RbNa5As2 (P3m1)

This crystal was built from RbK5As2 (P3m1; itself a constructed crystal) by replacing K by Na.

The geometry is from PBEsol (VASP, 450 eV cutoff) under symmetry constraints. Single-point runs followed with the hybrid HSE06 (VASP). Values from the machine-learned potential MACE-MPA-0 follow a separate relaxation.

Computing times, on virtual CPUs of a shared Intel Xeon server
Method | k-points | One run
PBEsol (VASP) | 6×6×3 | 62 s on 1 CPU
r2SCAN (VASP) | 6×6×3 | 2.5 min on 1 CPU
HSE06 (VASP) | 3×3×2 | 87 s on 6 CPUs
r2SCAN0 (VASP) | 3×3×2 | 2.5 min on 8 CPUs
MACE-MPA-0 | n/a | under 1 s on 1 CPU
One run is the wall time to compute the 8-atom cell from scratch, at fixed geometry with those k-points, plus any analysis of its bands, orbitals and charges, which differs between methods. Semilocal runs correct the energies, forces and stresses of r2SCAN0 (VASP) for a coarse k-mesh, and a single run's time leaves them out.

The crystal is trigonal (P3m1). Its primitive cell in JSON:
{"lattice_angstrom": [[5.0787, 0.0, 0.0], [-2.5393, 4.3983, 0.0], [0.0, 0.0, 10.0876]], "species": ["Na", "Na", "Na", "Na", "Na", "As", "As", "Rb"], "fractional": [[0.0, 0.0, 0.3452], [0.3333, 0.6667, 0.4864], [0.3333, 0.6667, 0.7834], [0.6667, 0.3333, 0.2161], [0.6667, 0.3333, 0.635], [0.0, 0.0, 0.6524], [0.3333, 0.6667, 0.2008], [0.0, 0.0, 0.0055]]}

At 0 K, PBEsol finds no imaginary vibration at the zone centre.

Band gap (eV): PBEsol gives 0.00, HSE06 gives 0.46
Formation energy (eV/atom): PBEsol gives −0.359, MACE-MPA-0 gives −0.375
Volume per atom (Å³): PBEsol gives 28.17, MACE-MPA-0 gives 29.50
Bulk modulus (GPa): PBEsol gives 17, MACE-MPA-0 gives 15

It has no band gap in PBEsol. r2SCAN0 typically makes a semiconductor's gap 0.7 eV too wide. The hybrid r2SCAN0 in the program VASP disagrees on the band gap, giving 1.37 eV. r2SCAN in the program VASP disagrees on the formation energy, giving −0.509 eV/atom.